Relaxed crystal structures

AgZnGaS3 (I-42d), relaxed in HSE06:
{"group": "I-42d", "cell": {"a": 5.634, "c": 31.925}, "sites": [["Zn", "4a", 0, 0, 0], ["Zn", "4b", 0, 0, 0.5], ["Ag", "8c", 0, 0, 0.1691], ["Ga", "8c", 0, 0, 0.3336], ["S", "8d", 0.2804, 0.25, 0.125], ["S", "16e", 0.7305, 0.2259, 0.0399]]}

CuZnGaS3 (I-42d), relaxed in HSE06:
{"group": "I-42d", "cell": {"a": 5.387, "c": 31.876}, "sites": [["Zn", "4a", 0, 0, 0], ["Zn", "4b", 0, 0, 0.5], ["Cu", "8c", 0, 0, 0.1666], ["Ga", "8c", 0, 0, 0.3343], ["S", "8d", 0.252, 0.25, 0.125], ["S", "16e", 0.7469, 0.2446, 0.0429]]}

Ag2ZnIn2S5 (C2), relaxed in HSE06:
{"group": "C2", "cell": {"a": 12.994, "b": 5.778, "c": 8.957, "beta": 135.05}, "sites": [["Zn", "2a", 0, 0, 0], ["Ag", "4c", 0.2028, -0.0177, 0.8043], ["In", "4c", 0.4023, -0.0267, 0.6063], ["S", "4c", 0.09, 0.2194, 0.8974], ["S", "4c", 0.1881, 0.7489, 0.2899], ["S", "2b", 0, 0.7092, 0.5]]}
